Relaxed surfaces of BaWO4 (I41/a)

Miller indices refer to the conventional cell with roughly a = 5.6 Å, c = 12.8 Å. A slab's termination, or an adsorbate's site, needn't be the most stable one. Unless it was free, the lattice is the bulk crystal's, which may come from another functional.

A (001) slab (4 Ba, 16 O and 4 W atoms), relaxed in r2SCAN:
24
Lattice="5.6441 0 0 0 5.6441 0 0 0 27.3044" pbc="T T F"
O 2.019 3.034 8.021
O 3.626 5.432 8.021
Ba 0 1.411 8.919
W 2.822 4.233 9.037
O 4.119 3.402 9.98
O 1.525 5.064 9.98
O 4.13 0.664 11.044
O 1.514 2.158 11.044
W 2.822 1.411 12.012
Ba 0 4.233 12.093
O 2.119 0.132 13.031
O 3.525 2.69 13.031
O 4.941 0.132 14.273
O 0.703 2.69 14.273
Ba 2.822 4.233 15.211
W 0 1.411 15.292
O 1.308 0.664 16.261
O 4.336 2.158 16.261
O 1.297 3.402 17.325
O 4.347 5.064 17.325
W 0 4.233 18.268
Ba 2.822 1.411 18.386
O 4.841 3.034 19.284
O 0.804 5.432 19.284

A (101) slab (4 Ba, 16 O and 4 W atoms), relaxed in r2SCAN:
24
Lattice="5.6441 0 0 -2.822 6.9402 0 0 0 24.8237" pbc="T T F"
O 3.213 2.248 7.998
Ba 1.471 0.235 8.166
O -0.85 4.642 8.337
O 2.005 5.894 8.848
W 4.288 3.126 9.101
O 0.084 2.09 9.392
O 2.858 0.342 10.359
W 1.394 6.122 10.488
O 3.493 3.467 10.672
O 0.752 4.636 11.245
O 2.736 6.75 11.482
Ba 1.42 2.088 11.856
Ba -1.42 4.908 12.967
O 2.908 0.245 13.342
O -0.752 2.359 13.578
O 2.152 3.528 14.152
W 4.25 0.874 14.336
O 2.787 6.653 14.465
O -0.084 4.906 15.432
W 1.357 3.869 15.722
O 3.639 1.101 15.975
O 0.85 2.353 16.487
Ba -1.471 6.761 16.658
O 2.431 4.747 16.825

A (112) slab (8 Ba, 32 O and 8 W atoms), relaxed in r2SCAN:
48
Lattice="7.492 0 0 0 7.9819 0 0 0 29.3952" pbc="T T F"
O 5.421 7.288 7.99
O 1.364 7.618 8.815
O 3.498 1.563 9.054
O 0.806 2.501 9.377
W 1.904 1.092 9.654
Ba 5.666 2.83 9.74
Ba 1.784 5.107 9.67
O 6.68 5.423 9.746
W 5.63 6.898 9.654
O 4.024 6.424 10.318
O 6.255 0.37 10.535
O 3.394 3.505 11.278
O 1.972 0.693 11.406
O 6.621 3.526 12.147
O 1.316 5.429 12.31
O 6.144 6.366 12.807
Ba 7.24 0.958 13.022
W 3.463 3.018 12.994
W 7.227 4.969 13.006
Ba 3.492 7.002 12.98
O 4.537 1.6 13.137
O 1.862 2.612 13.674
O 4.092 4.407 13.92
O 7.324 4.595 14.745
O 1.282 7.378 14.65
O 4.514 7.566 15.475
O 6.744 1.379 15.721
O 4.069 2.391 16.259
W 5.143 0.973 16.401
Ba 1.366 3.033 16.373
Ba 5.114 4.971 16.415
W 1.379 7.004 16.389
O 2.462 5.607 16.588
O 7.29 6.544 17.086
O 1.985 0.465 17.248
O 6.634 3.298 17.989
O 5.212 0.486 18.117
O 2.351 3.621 18.861
O 4.582 5.549 19.078
O 1.926 6.55 19.649
Ba 2.94 1.161 19.655
W 6.702 2.899 19.741
W 2.976 5.075 19.742
Ba 6.822 6.865 19.725
O 0.308 1.49 20.018
O 5.108 2.428 20.341
O 7.242 4.355 20.581
O 3.185 4.685 21.405

A (114) slab (10 Ba, 40 O and 10 W atoms), relaxed in r2SCAN:
60
Lattice="7.9819 0 0 3.991 10.1938 0 0 0 29.0544" pbc="T T F"
O 8.509 1.511 8.114
O 5.592 1.144 8.378
O 8.798 5.682 8.531
Ba 3.028 1.573 9.032
W 7.053 1.889 9.061
O 6.769 3.639 9.16
W 9.115 5.275 10.173
O 1.674 3.549 10.283
Ba 5.166 5.305 10.343
O 8.252 8.668 10.37
O 7.334 1.199 10.705
O 2.569 6.259 10.656
O 5.469 7.927 10.833
O 4.533 2.66 11.011
O 7.673 5.625 11.225
O 2.471 0.401 11.319
Ba 10.831 8.818 11.401
W 6.877 8.855 11.446
Ba 0.984 2.198 12.652
W 4.98 2.167 12.669
O 5.349 0.426 12.793
O 4.486 5.437 12.929
O 7.344 8.323 13.091
O 6.402 3.123 13.166
O 9.635 4.765 13.427
O 4.551 9.682 13.427
O 3.579 2.477 13.721
O 10.567 7.459 13.803
W 3.048 5.739 13.949
Ba 7.072 5.708 13.908
W 4.934 9.217 15.106
Ba 8.892 9.248 15.147
O 8.394 2.286 15.333
O 5.397 7.497 15.251
O 3.431 5.274 15.628
O 6.329 10.191 15.628
O 5.571 1.64 15.888
O 8.62 6.633 15.964
O 11.478 9.519 16.125
O 6.624 4.337 16.262
Ba 3.006 2.565 16.402
W 6.993 2.596 16.386
W 9.087 6.101 17.608
O 9.502 4.361 17.735
Ba 5.133 6.138 17.653
O 8.291 9.331 17.83
O 7.44 2.103 18.044
O 10.495 7.029 18.221
O 4.639 3.563 18.349
O 5.413 8.697 18.398
O 7.712 6.288 18.685
Ba 10.798 9.651 18.711
O 2.317 1.214 18.771
W 6.849 9.681 18.881
O 5.204 1.124 19.894
W 4.919 2.873 19.994
Ba 8.945 3.19 20.022
O 7.166 9.274 20.523
O 6.381 3.618 20.676
O 3.464 3.252 20.941
